Relaxed crystal structures

Mn2RhGa (F-43m), relaxed in r2SCAN:
{"group": "F-43m", "cell": {"a": 6.059}, "sites": [["Ga", "4a", 0, 0, 0], ["Mn", "4b", 0.5, 0.5, 0.5], ["Mn", "4c", 0.25, 0.25, 0.25], ["Rh", "4d", 0.75, 0.75, 0.75]]}
